Relaxed structures from a DFT study of Cu at the Σ13 (510)[001] symmetric tilt grain boundary in bcc Mo

They can include metastable forms and reference structures, such as a clean host or a free molecule. Learned potentials proposed many of the starting structures, and made any amorphous part.

A bicrystal and its third vector (CuMo126), relaxed in r2SCAN:
127
Lattice="4.7262 8.0329 0.0003 -4.7262 8.0329 -0.0003 0.0017 -0.0001 26.5296" pbc="T T T"
Mo -3.15 6.821 0
Mo 0.001 6.82 0
Mo 3.151 6.821 0
Mo -3.149 9.971 0
Mo 0.001 9.97 0
Mo 3.15 9.971 0
Mo 0.001 3.778 1.269
Mo -1.574 11.812 1.269
Mo 1.576 11.812 1.27
Mo 0.001 0.576 1.607
Mo -1.574 8.611 1.609
Mo 1.575 8.611 1.609
Mo -1.575 5.63 2.198
Mo 1.576 5.63 2.199
Mo 0.001 13.661 2.203
Mo -3.15 10.493 2.978
Mo 0.001 10.493 2.98
Mo 3.151 10.493 2.978
Mo -3.15 7.412 3.462
Mo 0.001 7.413 3.463
Mo 3.151 7.412 3.463
Mo 0.001 4.35 4.177
Mo -1.575 12.382 4.176
Mo 1.576 12.382 4.177
Mo 0.001 1.226 4.737
Mo -1.574 9.263 4.745
Mo 1.575 9.263 4.745
Mo -1.575 6.188 5.336
Mo 1.576 6.188 5.336
Mo 0.001 14.218 5.339
Mo -1.576 3.09 5.989
Mo 1.577 3.09 5.989
Mo 0.001 11.125 5.998
Mo -3.149 8.037 6.604
Mo 0.001 8.038 6.606
Mo 3.15 8.037 6.605
Mo 0 4.956 7.214
Mo -1.575 12.985 7.213
Mo 1.576 12.985 7.213
Mo 0 1.848 7.834
Mo -1.573 9.886 7.872
Mo 1.574 9.886 7.872
Mo -1.574 6.811 8.466
Mo 1.576 6.811 8.466
Mo 0.001 14.845 8.467
Mo -1.578 3.694 9.013
Mo 1.579 3.694 9.013
Mo 0 11.725 9.04
Mo -3.142 8.656 9.75
Mo 0.001 8.652 9.763
Mo 3.143 8.656 9.751
Mo -3.164 5.592 10.236
Mo 0 5.582 10.248
Mo 3.165 5.593 10.236
Mo 0 2.415 10.861
Mo -1.567 10.442 11.012
Mo 1.567 10.442 11.012
Mo -1.565 7.444 11.637
Mo 1.568 7.445 11.638
Mo 0.001 15.504 11.633
Mo -1.651 4.305 11.915
Mo 1.652 4.306 11.914
Mo -0.001 12.289 11.982
Cu 0.002 3.04 13.265
Mo 0.002 6.04 13.265
Mo -3.162 6.088 13.265
Mo 3.167 6.089 13.265
Mo -3.072 9.184 13.264
Mo 0.002 9.241 13.264
Mo 3.076 9.184 13.267
Mo 0.005 12.29 14.548
Mo -1.648 4.306 14.616
Mo 1.656 4.306 14.614
Mo -1.563 7.445 14.892
Mo 1.57 7.444 14.892
Mo 0.003 15.505 14.897
Mo -1.563 10.442 15.517
Mo 1.571 10.442 15.518
Mo 0.004 2.416 15.669
Mo -3.161 5.593 16.293
Mo 0.004 5.582 16.282
Mo 3.169 5.592 16.293
Mo -3.139 8.656 16.778
Mo 0.004 8.652 16.767
Mo 3.146 8.656 16.779
Mo -1.574 3.694 17.516
Mo 1.582 3.694 17.516
Mo 0.004 11.725 17.49
Mo -1.571 6.811 18.063
Mo 1.579 6.811 18.063
Mo 0.004 14.845 18.063
Mo 0.004 1.848 18.695
Mo -1.57 9.886 18.657
Mo 1.578 9.886 18.657
Mo 0.004 4.956 19.315
Mo -1.571 12.985 19.317
Mo 1.579 12.985 19.317
Mo -3.145 8.037 19.925
Mo 0.004 8.038 19.923
Mo 3.153 8.037 19.925
Mo -1.573 3.09 20.54
Mo 1.581 3.09 20.54
Mo 0.004 11.125 20.532
Mo -1.572 6.188 21.193
Mo 1.58 6.188 21.194
Mo 0.004 14.218 21.191
Mo 0.004 1.226 21.793
Mo -1.571 9.263 21.784
Mo 1.579 9.263 21.784
Mo 0.004 4.35 22.353
Mo -1.571 12.382 22.353
Mo 1.579 12.382 22.353
Mo -3.146 7.412 23.067
Mo 0.004 7.413 23.067
Mo 3.154 7.412 23.067
Mo 0.004 10.493 23.55
Mo -3.146 10.493 23.551
Mo 3.154 10.493 23.552
Mo -1.572 5.63 24.331
Mo 1.579 5.63 24.331
Mo 0.004 13.661 24.327
Mo 0.004 0.576 24.923
Mo -1.571 8.611 24.921
Mo 1.579 8.611 24.921
Mo 0.004 3.778 25.26
Mo -1.571 11.812 25.26
Mo 1.579 11.812 25.26

A bicrystal and its third vector (CuMo42), relaxed in r2SCAN:
43
Lattice="3.1508 0 0 -1.5754 8.0329 -0.0002 -0.0002 -0.0006 26.7392" pbc="T T T"
Mo 1.575 1.939 0
Mo 0 6.823 0
Mo 0 3.783 1.268
Mo 0 0.582 1.608
Mo 1.575 5.634 2.2
Mo 1.575 2.465 2.977
Mo 0 7.416 3.464
Mo 0 4.354 4.176
Mo 0 1.232 4.74
Mo 1.575 6.193 5.339
Mo 1.575 3.097 5.989
Mo 1.575 0.01 6.61
Mo 0 4.961 7.216
Mo 0 1.849 7.846
Mo 1.575 6.817 8.475
Mo 1.575 3.698 9.011
Mo 1.575 0.62 9.779
Mo 0 5.607 10.26
Mo 0 2.413 10.902
Mo 1.575 7.437 11.717
Mo 1.575 4.346 11.917
Mo 1.575 1.026 13.372
Cu 0 3.019 13.369
Mo 0 5.989 13.37
Mo 1.575 4.345 14.822
Mo 1.575 7.436 15.024
Mo 0 2.412 15.837
Mo 0 5.606 16.48
Mo 1.575 0.618 16.961
Mo 1.575 3.696 17.729
Mo 1.575 6.815 18.265
Mo 0 1.848 18.893
Mo 0 4.959 19.524
Mo 1.575 0.008 20.13
Mo 1.575 3.095 20.751
Mo 1.575 6.191 21.401
Mo 0 1.23 21.999
Mo 0 4.353 22.563
Mo 0 7.415 23.276
Mo 1.575 2.463 23.762
Mo 1.575 5.632 24.54
Mo 0 0.58 25.132
Mo 0 3.782 25.472
